Relaxed structures from a DFT study of an O vacancy near the interface of amorphous Al2O3 on amorphous InGaZnO4

They can include metastable forms and reference structures, such as a clean host or a free molecule. Learned potentials proposed many of the starting structures, and made any amorphous part.

A reaction's end (Al52Ga20H2In20O157Zn20, charge +2), relaxed in r2SCAN:
271
Lattice="11 0 0 0 11 0 0 0 25.6374" pbc="T T T"
O 7.566 9.495 0.236
Ga 8.295 3.753 0.308
O 0.272 9.935 0.254
In 2.578 3.971 0.508
O 5.686 7.207 0.646
Zn 6.939 0.265 0.692
Zn 3.543 0.555 0.683
O 8.982 5.338 1.049
Ga 5.697 5.325 1.059
In 3.578 7.536 1.092
O 1.398 7.739 1.148
In 9.406 9.107 1.052
O 5.862 3.25 1.179
In 10.957 6.159 1.155
O 3.846 5.399 1.362
O 9.081 2.678 1.62
Zn 10.985 2.924 1.646
O 3.331 9.851 1.633
O 3.11 2.218 1.657
O 0.417 0.997 1.75
Zn 1.456 9.661 1.847
O 0.936 4.503 2.187
O 5.823 0.305 2.378
O 9.648 7.556 2.526
O 8.778 10.619 2.475
Ga 5.766 2.138 2.567
O 6.408 5.616 2.839
Zn 8.44 5.841 2.877
Ga 10.356 0.332 3.072
O 4.311 7.754 3.104
Ga 2.848 2.046 3.446
Zn 8.842 2.91 3.511
O 0.385 9.756 3.501
In 4.26 9.934 3.518
O 1.057 6.749 3.736
O 7.133 2.128 3.834
O 4.593 2.726 3.902
Zn 4.967 4.754 3.895
Ga 1.349 4.911 3.977
Ga 10.726 8.002 3.967
In 7.376 10.973 4.141
O 9.352 4.606 4.211
O 2.922 0.421 4.262
O 1.644 3.049 4.349
Zn 2.877 7.162 4.275
In 6.038 7.4 4.282
O 10.097 1.491 4.479
O 3.215 5.232 4.582
O 5.994 9.483 4.559
O 7.936 7.007 4.967
Zn 1.572 10.21 5.034
O 2.941 8.87 5.142
Ga 5.781 2.516 5.469
O 6.167 4.339 5.461
O 8.736 10.102 5.5
Zn 0.173 2.962 5.62
O 10.662 8.171 5.774
O 0.875 4.928 5.93
In 8.255 5.107 5.869
O 6.782 1.101 6.075
O 5.07 6.887 6.12
In 2.846 4.101 6.397
In 9.798 0.549 6.464
O 4.248 2.407 6.625
In 8.675 8.28 6.582
Zn 0.291 6.568 6.718
O 0.824 10.775 6.74
In 3.871 8.33 6.93
Zn 2.844 0.97 7.02
O 9.818 2.63 6.997
O 1.583 2.54 7.148
Zn 5.633 5.439 7.315
O 4.206 10.434 7.29
O 9.383 6.348 7.357
O 1.743 7.703 7.629
O 7.404 4.484 7.685
In 6.389 10.845 7.652
O 7.075 8.855 7.811
Ga 0.835 9.324 7.9
O 4.028 4.554 8.107
O 8.475 0.481 8.192
In 8.062 2.597 8.226
Ga 4.452 2.724 8.6
In 0.29 3.064 8.714
O 10.146 9.083 8.657
O 6.146 1.931 8.763
Zn 8.415 5.606 8.941
O 4.194 8.342 9.039
O 3.365 1.185 9.093
Ga 3.892 10.248 9.196
O 5.986 6.131 9.254
O 1.976 9.808 9.345
O 9.38 3.835 9.469
O 10.98 1.205 9.592
Zn 2.257 7.617 9.593
In 6.301 8.185 9.642
O 5.72 10.389 9.799
In 9.442 10.919 9.965
Zn 1.696 0.586 10.096
O 1.627 3.896 10.079
Ga 10.009 7.898 10.142
Ga 4.674 5.285 10.226
O 8.329 7.088 10.221
O 4.504 3.433 10.424
O 0.5 6.907 10.409
Zn 6.235 1.205 10.575
O 3.205 6.377 10.742
O 8.19 1.339 10.953
Ga 2.868 3.019 11.241
O 9.766 9.358 11.312
In 9.226 3.093 11.408
O 2.288 1.367 11.74
In 1.215 5.322 11.653
O 3.381 9.29 11.825
Zn 7.474 6.351 11.918
O 5.447 5.861 11.987
Ga 4.235 7.455 11.962
O 5.903 8.436 11.972
O 5.288 1.153 12.227
O 10.98 3.388 12.31
H 10.527 0.649 12.351
O 8.221 4.618 12.38
Zn 4.96 10.28 12.381
O 2.797 4.202 12.645
H 8.046 1.167 12.676
Ga 0.931 1.096 12.945
Ga 9.799 8.883 13.089
O 8.287 7.755 13.228
Ga 2.288 9.024 13.329
Zn 4.451 4.806 13.39
O 0.525 8.186 13.415
O 3.252 7.277 13.477
O 7.932 1.588 13.567
O 0.301 5.503 13.577
Ga 6.007 1.884 13.699
Ga 6.671 8.426 13.796
O 6.083 3.686 13.91
O 1.594 10.668 13.91
Al 7.786 4.242 14.025
Al 10.955 3.828 14.083
O 6.212 10.169 14.106
O 0.565 2.133 14.423
Al 0.554 6.859 14.611
O 9.555 9.978 14.55
O 9.267 3.559 14.847
In 9.441 1.033 15.034
O 7.458 5.661 15.015
O 3.104 9.137 15.12
O 5.713 7.595 15.248
O 4.158 5.614 15.288
Al 3.623 7.428 15.299
O 5.38 1.447 15.402
O 1.945 6.646 15.623
O 10.172 7.214 15.636
Al 1.976 10.373 15.671
Al 6.194 10.895 15.722
O 3.034 3.315 15.756
O 0.608 4.154 15.905
Al 5.825 5.74 15.864
Al 2.441 4.968 16.023
Al 9.842 8.97 16.031
Al 1.356 2.434 16.104
Al 8.588 6.527 16.137
O 7.843 0.276 16.285
O 2.241 0.952 16.316
O 8.177 8.31 16.34
Al 4.579 2.742 16.42
O 0.446 9.675 16.387
O 10.514 1.839 16.668
Al 9.749 3.523 16.74
O 5.744 4.108 16.747
O 5.499 9.728 16.824
Al 6.522 8.245 16.962
O 8.899 5.093 17.157
O 8.043 2.757 17.302
O 3.929 7.587 17.279
O 6.717 6.409 17.351
Al 7.258 4.279 17.654
O 2.712 10.12 17.688
O 2.47 5.161 17.794
Al 7.87 1.107 17.861
O 4.278 1.936 17.937
Al 4.155 9.241 17.861
O 1.532 2.579 18.052
Al 0.967 9.569 18.109
Al 2.617 1.026 18.164
Al 2.708 6.813 18.341
O 10.305 3.513 18.532
O 1.365 7.914 18.532
O 10.195 9.086 18.608
O 6.438 0.494 18.664
Al 10.863 1.771 18.674
Al 1.16 4.274 18.7
O 6.747 8.486 18.733
O 0.875 0.206 18.838
O 9.299 0.794 18.828
O 0.126 5.724 18.913
Al 7.207 6.778 19.177
O 7.464 4.737 19.343
Al 9.46 5.033 19.258
O 8.949 6.814 19.297
Al 10.704 7.422 19.288
Al 5.088 1.492 19.495
O 4.531 9.305 19.639
Al 9.46 10.271 19.706
Al 6.354 9.941 19.829
O 3.327 0.859 19.891
O 3.441 6.699 19.946
O 5.933 6.371 20.344
O 1.895 4.221 20.368
O 0.447 1.92 20.456
O 5.979 2.786 20.456
O 7.968 10.153 20.54
Al 0.962 0.198 20.738
Al 6.134 4.608 20.81
Al 4.826 7.739 20.757
O 2.04 9.745 20.849
O 5.544 0.331 20.901
O 9.761 4.711 20.977
O 0.096 7.465 21.017
Al 3.737 10.438 20.971
Al 2.944 5.464 21.097
O 10.433 10.376 21.117
Al 1.298 2.985 21.509
O 6.186 8.755 21.471
O 4.379 4.565 21.655
Al 6.589 1.644 21.833
Al 1.644 8.173 21.792
Al 0.052 5.78 21.852
O 3.597 8.251 22.008
O 1.821 6.284 22.18
Al 7.57 9.6 22.171
O 8.251 2.339 22.259
O 7.178 4.859 22.308
Al 8.853 4.185 22.414
O 0.996 0.483 22.547
O 2.697 2.452 22.52
O 0.449 3.987 22.653
O 3.852 10.921 22.778
Al 4.14 3.368 22.94
Al 10.598 10.251 22.9
O 6.978 0.102 23.023
O 9.052 9.081 23.017
O 5.601 2.387 23.14
O 9.786 5.938 23.127
Al 2.465 0.854 23.325
O 0.762 8.868 23.29
O 5.016 6.453 23.588
Al 4.141 7.926 23.64
Al 6.571 5.775 23.709
Al 9.277 7.466 23.787
Al 5.339 10.846 23.759
Al 8.699 1.723 23.88
O 9.996 0.541 24.206
O 9.312 3.539 24.207
O 7.572 7.177 24.202
Al 0.097 3.957 24.345
O 5.361 9.137 24.251
O 4.064 3.495 24.704
O 2.833 8.074 24.782
O 2.141 0.547 24.985
Al 5.715 2.658 25.032
Al 1.049 8.416 25.026
O 6.689 4.62 25.093
O 7.501 1.963 25.192
O 1.01 5.17 25.216
O 10.273 7.682 25.245
Al 6.556 8.241 25.204
O 5.195 0.823 25.252
O 0.584 2.601 25.36
Al 0.438 0.769 25.517

A reaction's end (Al52Ga20H2In20O157Zn20, charge +2), relaxed in r2SCAN:
271
Lattice="11 0 0 0 11 0 0 0 25.6374" pbc="T T T"
O 7.572 9.494 0.234
O 0.279 9.931 0.244
Ga 8.301 3.769 0.317
In 2.58 3.971 0.504
Zn 6.963 0.271 0.701
Zn 3.55 0.569 0.7
O 5.702 7.193 0.652
Ga 5.697 5.314 1.079
O 8.977 5.344 1.099
In 3.582 7.531 1.084
In 9.412 9.107 1.054
O 5.855 3.251 1.18
In 10.955 6.161 1.188
O 1.396 7.738 1.151
O 3.844 5.401 1.344
O 9.089 2.681 1.613
Zn 10.993 2.915 1.64
O 3.34 9.841 1.612
O 0.417 0.99 1.747
O 3.087 2.232 1.665
Zn 1.462 9.669 1.843
O 0.933 4.486 2.209
O 5.828 0.315 2.377
O 8.778 10.642 2.447
Ga 5.79 2.152 2.583
O 9.634 7.573 2.55
O 6.402 5.585 2.872
Zn 8.452 5.84 2.946
Ga 10.35 0.342 3.075
O 4.307 7.73 3.091
Ga 2.841 2.068 3.458
Zn 8.85 2.924 3.503
O 0.384 9.768 3.497
In 4.271 9.915 3.496
O 1.029 6.745 3.729
O 7.154 2.144 3.834
O 4.595 2.736 3.902
Zn 4.974 4.744 3.958
Ga 1.332 4.904 3.992
Ga 10.723 8.025 3.982
In 7.356 10.956 4.111
O 2.932 0.415 4.199
Zn 2.856 7.163 4.239
O 9.364 4.587 4.271
In 6.042 7.359 4.278
O 1.655 3.043 4.43
O 10.115 1.522 4.478
O 6.009 9.425 4.509
O 3.202 5.241 4.583
O 7.934 6.936 5.007
Zn 1.596 10.245 5.006
O 2.936 8.874 5.106
O 8.759 10.089 5.438
Ga 5.72 2.477 5.495
O 6.156 4.293 5.551
Zn 0.136 3.018 5.704
O 10.661 8.188 5.794
O 6.606 0.958 5.947
O 0.852 4.951 5.924
In 8.277 5.035 5.958
O 5.075 6.862 6.12
In 9.76 0.589 6.414
In 2.811 4.12 6.399
O 4.145 2.397 6.607
In 8.659 8.276 6.57
Zn 0.277 6.577 6.728
O 0.835 10.829 6.713
In 3.886 8.335 6.886
Zn 2.727 0.989 7.067
O 9.764 2.655 7.079
O 1.529 2.63 7.279
Zn 5.653 5.407 7.328
O 4.145 10.442 7.269
O 9.397 6.338 7.404
O 1.754 7.723 7.574
In 6.34 10.845 7.629
O 7.453 4.425 7.791
O 7.063 8.857 7.804
Ga 0.821 9.331 7.82
O 8.436 0.439 8.073
O 4 4.562 8.108
In 8.07 2.553 8.492
Ga 4.389 2.724 8.568
O 10.132 9.08 8.591
O 6.055 1.906 8.671
In 0.215 3.067 8.838
Zn 8.498 5.542 9.019
O 4.197 8.356 9.01
O 3.308 1.189 9.112
O 5.991 6.141 9.221
Ga 3.866 10.261 9.159
O 1.949 9.809 9.302
Zn 2.291 7.699 9.522
In 6.306 8.184 9.632
O 10.943 1.172 9.669
O 9.406 3.805 9.746
O 5.679 10.396 9.777
In 9.382 10.879 9.856
Zn 1.663 0.544 10.133
Ga 10.028 7.909 10.086
Ga 4.72 5.293 10.224
O 8.364 7.081 10.234
O 0.562 6.983 10.344
O 4.454 3.448 10.405
O 1.405 3.853 10.38
Zn 6.1 1.215 10.542
O 8.055 1.443 10.518
O 3.249 6.44 10.692
Ga 2.864 3.041 11.3
O 9.848 9.387 11.25
In 1.445 5.581 11.629
In 9.085 2.796 11.68
O 2.243 1.384 11.756
O 3.341 9.346 11.83
O 5.494 5.928 11.935
Zn 7.564 6.26 11.935
Ga 4.262 7.527 11.926
O 5.881 8.52 11.94
O 5.211 1.216 12.227
H 8.063 10.83 12.159
O 8.32 4.554 12.44
Zn 4.934 10.335 12.4
O 2.84 4.309 12.62
H 7.596 10.625 12.7
O 10.2 1.376 12.755
Ga 9.77 8.885 13.016
Ga 1.021 1.229 13.095
O 8.269 7.746 13.172
O 0.525 8.15 13.312
Ga 2.238 9.06 13.299
Zn 4.433 4.96 13.393
O 0.306 5.44 13.442
O 3.262 7.262 13.425
Ga 5.916 2.032 13.675
O 7.783 2.172 13.707
Ga 6.657 8.417 13.755
O 5.912 3.845 13.939
O 1.429 10.675 13.934
Al 7.761 4.061 14.055
O 6.162 10.156 14.091
O 1.047 2.618 14.253
Al 0.054 4.031 14.428
Al 0.56 6.839 14.514
O 9.525 9.934 14.492
In 9.276 1.053 14.761
O 9.389 3.762 14.914
O 7.465 5.578 15.017
O 3.06 9.162 15.047
O 5.732 7.591 15.21
O 4.152 5.673 15.344
Al 3.618 7.457 15.28
O 5.326 1.459 15.369
O 1.934 6.653 15.548
O 10.166 7.161 15.519
Al 1.928 10.364 15.694
Al 6.147 10.915 15.683
Al 5.845 5.7 15.839
O 3.081 3.367 15.85
Al 9.834 8.931 15.943
Al 1.422 2.494 16.088
O 0.7 4.281 16.08
Al 2.517 5.027 16.084
Al 8.609 6.457 16.091
O 7.813 0.273 16.198
O 2.224 0.962 16.276
O 8.209 8.248 16.336
O 10.526 1.868 16.366
Al 4.602 2.736 16.439
O 0.421 9.615 16.388
Al 9.683 3.455 16.759
O 5.745 4.093 16.77
O 5.498 9.723 16.795
Al 6.539 8.235 16.935
O 8.888 5.079 17.206
O 8.021 2.737 17.271
O 6.683 6.401 17.35
O 3.896 7.626 17.254
O 2.693 10.114 17.64
Al 7.248 4.27 17.669
Al 7.885 1.067 17.791
O 2.513 5.203 17.845
Al 4.161 9.264 17.85
O 4.28 1.893 17.934
O 1.514 2.561 18.045
Al 0.939 9.544 18.116
Al 2.614 1.01 18.151
Al 2.735 6.85 18.374
O 10.281 3.452 18.515
O 1.362 7.901 18.55
O 6.463 0.485 18.643
O 9.337 0.772 18.746
Al 10.895 1.763 18.738
Al 1.161 4.29 18.658
O 6.764 8.496 18.708
O 10.205 9.068 18.658
O 0.887 0.194 18.838
O 0.096 5.702 18.882
Al 7.204 6.785 19.162
Al 9.442 5.014 19.252
O 8.938 6.799 19.331
Al 10.692 7.401 19.301
O 7.459 4.708 19.355
Al 5.098 1.472 19.491
O 4.538 9.301 19.623
Al 9.47 10.279 19.704
Al 6.369 9.938 19.814
O 3.321 0.834 19.887
O 3.457 6.718 19.971
O 5.94 6.367 20.336
O 1.884 4.229 20.351
O 0.465 1.906 20.48
O 5.976 2.771 20.456
O 7.976 10.184 20.537
Al 0.988 0.179 20.752
Al 6.139 4.601 20.805
Al 4.844 7.738 20.766
O 2.046 9.722 20.845
O 5.549 0.317 20.885
O 9.776 4.683 20.971
O 0.11 7.437 21.022
Al 3.747 10.419 20.977
Al 2.951 5.458 21.09
O 10.437 10.394 21.121
O 6.21 8.752 21.449
Al 1.314 2.996 21.509
O 4.382 4.556 21.643
Al 6.592 1.635 21.834
Al 1.653 8.158 21.798
Al 0.065 5.762 21.857
O 3.62 8.272 22.012
O 1.842 6.277 22.187
Al 7.581 9.606 22.163
O 8.256 2.334 22.262
O 7.179 4.855 22.307
Al 8.852 4.184 22.41
O 2.707 2.449 22.512
O 1.02 0.457 22.557
O 0.472 3.993 22.661
O 3.867 10.923 22.779
Al 4.15 3.365 22.936
Al 10.605 10.246 22.904
O 6.972 0.095 23.018
O 9.059 9.078 23.01
O 5.611 2.388 23.14
O 9.787 5.932 23.119
Al 2.483 0.855 23.332
O 0.76 8.851 23.288
O 5.021 6.445 23.575
Al 4.147 7.919 23.644
Al 6.576 5.77 23.713
Al 9.283 7.462 23.784
Al 5.344 10.836 23.773
Al 8.709 1.731 23.887
O 10.004 0.543 24.201
O 9.317 3.545 24.209
O 7.578 7.173 24.199
O 5.366 9.126 24.258
Al 0.099 3.961 24.35
O 4.068 3.49 24.7
O 2.832 8.058 24.776
O 2.154 0.554 24.992
Al 5.721 2.653 25.034
Al 1.047 8.403 25.028
O 6.7 4.62 25.099
O 7.507 1.962 25.194
O 0.998 5.171 25.238
O 10.27 7.673 25.25
Al 6.566 8.233 25.212
O 5.201 0.822 25.258
O 0.589 2.599 25.354
Al 0.446 0.766 25.514

A reaction's end (Al52Ga20H2In20O157Zn20, charge +2), relaxed in HSE06:
271
Lattice="11 0 0 0 11 0 0 0 25.6374" pbc="T T T"
O 7.567 9.472 0.225
O 0.254 9.916 0.231
Ga 8.305 3.762 0.294
In 2.592 3.967 0.485
O 5.685 7.2 0.626
Zn 6.922 0.239 0.67
Zn 3.53 0.57 0.674
In 9.4 9.089 1.034
Ga 5.686 5.321 1.051
O 8.99 5.335 1.065
In 3.576 7.533 1.057
O 1.393 7.724 1.125
O 5.833 3.24 1.167
In 10.958 6.146 1.15
O 3.835 5.407 1.31
O 9.08 2.694 1.609
Zn 10.99 2.904 1.606
O 3.323 9.843 1.598
O 0.389 0.972 1.724
O 3.047 2.232 1.651
Zn 1.446 9.664 1.819
O 0.913 4.484 2.207
O 5.812 0.309 2.353
O 9.639 7.56 2.514
O 8.774 10.598 2.465
Ga 5.786 2.137 2.563
O 6.375 5.6 2.843
Zn 8.433 5.83 2.894
Ga 10.338 0.325 3.061
O 4.285 7.739 3.065
Ga 2.823 2.057 3.445
Zn 8.834 2.897 3.5
O 0.381 9.758 3.484
In 4.248 9.921 3.47
O 1.03 6.742 3.723
O 7.137 2.108 3.821
O 4.581 2.709 3.879
Zn 4.956 4.725 3.922
Ga 10.722 8.014 3.942
Ga 1.334 4.903 3.976
In 7.34 10.952 4.1
O 2.905 0.4 4.173
Zn 2.851 7.159 4.227
O 9.296 4.583 4.252
In 5.999 7.374 4.252
O 1.657 3.042 4.433
O 10.111 1.496 4.471
O 5.983 9.438 4.468
O 3.193 5.231 4.574
O 7.879 6.959 4.964
Zn 1.58 10.226 5.007
O 2.931 8.866 5.103
Ga 5.684 2.47 5.481
O 6.116 4.282 5.51
O 8.704 10.112 5.47
Zn 0.125 3.027 5.698
O 10.608 8.184 5.745
O 0.843 4.957 5.905
In 8.201 5.072 5.898
O 6.608 0.987 5.968
O 5.061 6.887 6.11
In 9.752 0.575 6.416
In 2.79 4.106 6.38
In 8.617 8.268 6.51
O 4.126 2.387 6.606
Zn 0.245 6.594 6.695
O 0.82 10.816 6.722
In 3.861 8.344 6.876
Zn 2.716 1 7.088
O 9.766 2.619 7.062
O 1.511 2.653 7.307
Zn 5.601 5.418 7.323
O 9.345 6.359 7.344
O 4.154 10.44 7.261
O 1.715 7.747 7.585
In 6.353 10.836 7.614
O 7.406 4.455 7.724
O 7.067 8.857 7.787
Ga 0.817 9.358 7.879
O 8.429 0.466 8.101
O 3.973 4.549 8.067
In 8.034 2.575 8.382
Ga 4.38 2.736 8.572
O 6.058 1.933 8.71
O 10.152 9.127 8.678
In 0.181 3.061 8.844
Zn 8.45 5.592 8.958
O 4.191 8.352 8.98
O 3.32 1.186 9.113
Ga 3.879 10.259 9.139
O 5.968 6.132 9.257
O 1.978 9.823 9.324
Zn 2.286 7.701 9.531
O 9.313 3.814 9.623
In 6.288 8.179 9.595
O 10.947 1.183 9.694
O 5.692 10.37 9.744
In 9.385 10.899 9.88
Zn 1.676 0.556 10.147
O 8.352 7.112 10.222
Ga 10.016 7.954 10.167
Ga 4.712 5.302 10.293
O 4.383 3.469 10.398
O 1.34 3.89 10.43
O 0.558 7.038 10.416
Zn 6.13 1.161 10.543
O 8.08 1.38 10.63
O 3.251 6.468 10.716
Ga 2.823 3.047 11.333
O 9.78 9.427 11.335
In 8.87 2.978 11.579
H 0.335 3.428 11.62
In 1.488 5.674 11.716
O 2.167 1.403 11.783
O 3.395 9.318 11.892
O 5.447 5.91 11.987
Zn 7.516 6.372 11.952
Ga 4.28 7.518 11.992
O 5.923 8.479 11.984
O 5.274 1.188 12.245
O 10.731 3.214 12.379
O 8.139 4.643 12.45
Zn 4.971 10.315 12.463
O 2.843 4.307 12.642
H 10.368 0.788 13.007
Ga 9.804 8.898 13.105
Ga 0.971 1.125 13.15
O 8.301 7.77 13.228
Zn 4.472 4.86 13.447
O 0.537 8.17 13.405
Ga 2.29 9.022 13.367
O 0.405 5.502 13.505
O 3.231 7.242 13.46
O 7.922 2.104 13.643
Ga 6.031 1.948 13.695
Ga 6.702 8.445 13.812
O 5.974 3.752 13.984
O 1.588 10.641 13.986
Al 0.061 3.894 14.142
Al 7.789 4.073 14.085
O 6.249 10.192 14.111
O 1.062 2.457 14.343
Al 0.581 6.84 14.61
O 9.536 9.94 14.587
In 9.285 1.034 14.918
O 9.425 3.726 14.874
O 7.483 5.566 15.061
O 3.144 9.126 15.112
O 5.761 7.586 15.236
O 4.179 5.646 15.346
Al 3.64 7.419 15.324
O 5.381 1.446 15.391
O 1.963 6.653 15.63
O 10.184 7.173 15.6
Al 2.014 10.341 15.744
Al 6.171 10.901 15.729
O 3.109 3.356 15.854
Al 5.863 5.695 15.877
O 0.679 4.225 15.996
Al 9.868 8.928 16.038
Al 1.451 2.473 16.102
Al 2.479 4.989 16.087
Al 8.615 6.472 16.127
O 7.82 0.272 16.263
O 2.273 0.947 16.327
Al 4.633 2.734 16.447
O 8.217 8.257 16.367
O 0.48 9.603 16.402
O 10.548 1.84 16.451
Al 9.821 3.527 16.702
O 5.779 4.087 16.793
O 5.519 9.707 16.822
Al 6.551 8.22 16.96
O 8.939 5.088 17.209
O 8.092 2.747 17.254
O 3.937 7.588 17.29
O 6.721 6.394 17.365
Al 7.308 4.259 17.655
O 2.726 10.09 17.666
Al 7.902 1.106 17.831
O 2.499 5.176 17.849
O 4.309 1.898 17.945
Al 4.183 9.23 17.868
O 1.545 2.557 18.052
Al 0.978 9.537 18.127
Al 2.644 1.012 18.164
Al 2.737 6.821 18.376
O 10.336 3.474 18.504
O 1.381 7.896 18.575
O 10.213 9.062 18.618
O 6.482 0.494 18.663
Al 10.909 1.757 18.686
Al 1.169 4.269 18.688
O 6.758 8.473 18.732
O 0.903 0.185 18.834
O 9.35 0.775 18.766
O 0.127 5.704 18.919
Al 9.467 5.014 19.243
Al 7.221 6.762 19.172
O 7.48 4.706 19.347
O 8.957 6.797 19.323
Al 10.707 7.399 19.304
Al 5.114 1.467 19.498
O 4.55 9.295 19.637
Al 9.483 10.269 19.688
Al 6.377 9.93 19.823
O 3.347 0.827 19.887
O 3.477 6.694 19.968
O 1.902 4.214 20.366
O 5.96 6.355 20.35
O 0.475 1.9 20.454
O 5.987 2.769 20.462
O 7.992 10.161 20.526
Al 0.984 0.178 20.736
Al 6.152 4.591 20.806
Al 4.859 7.728 20.763
O 2.05 9.725 20.844
O 5.566 0.314 20.895
O 9.777 4.679 20.965
O 0.104 7.445 21.026
Al 3.75 10.409 20.97
Al 2.961 5.45 21.095
O 10.446 10.372 21.104
Al 1.311 2.978 21.503
O 6.215 8.753 21.454
O 4.39 4.546 21.653
Al 6.602 1.635 21.828
Al 0.066 5.757 21.839
Al 1.653 8.155 21.788
O 3.62 8.264 21.998
O 1.838 6.274 22.17
Al 7.591 9.604 22.154
O 8.258 2.333 22.255
O 7.184 4.843 22.31
Al 8.861 4.181 22.404
O 1.004 0.462 22.539
O 2.701 2.436 22.513
O 0.465 3.979 22.647
O 3.861 10.917 22.767
Al 4.152 3.341 22.925
Al 10.605 10.237 22.886
O 6.993 0.095 23.014
O 9.063 9.069 22.998
O 5.606 2.36 23.136
O 9.791 5.922 23.106
Al 2.47 0.838 23.316
O 0.764 8.853 23.279
O 5.036 6.466 23.569
Al 4.151 7.931 23.63
Al 6.578 5.767 23.704
Al 5.349 10.849 23.74
Al 9.288 7.452 23.765
Al 8.697 1.717 23.872
O 9.992 0.53 24.181
O 9.313 3.536 24.198
O 7.585 7.167 24.185
O 5.369 9.139 24.237
Al 0.098 3.936 24.332
O 4.071 3.48 24.686
O 2.833 8.061 24.762
O 2.133 0.532 24.971
Al 5.718 2.642 25.026
Al 1.043 8.401 25.013
O 6.695 4.623 25.099
O 5.192 0.813 25.239
O 7.501 1.961 25.183
O 1.005 5.129 25.232
O 10.274 7.662 25.229
Al 6.558 8.225 25.18
O 0.57 2.573 25.333
Al 0.426 0.749 25.491
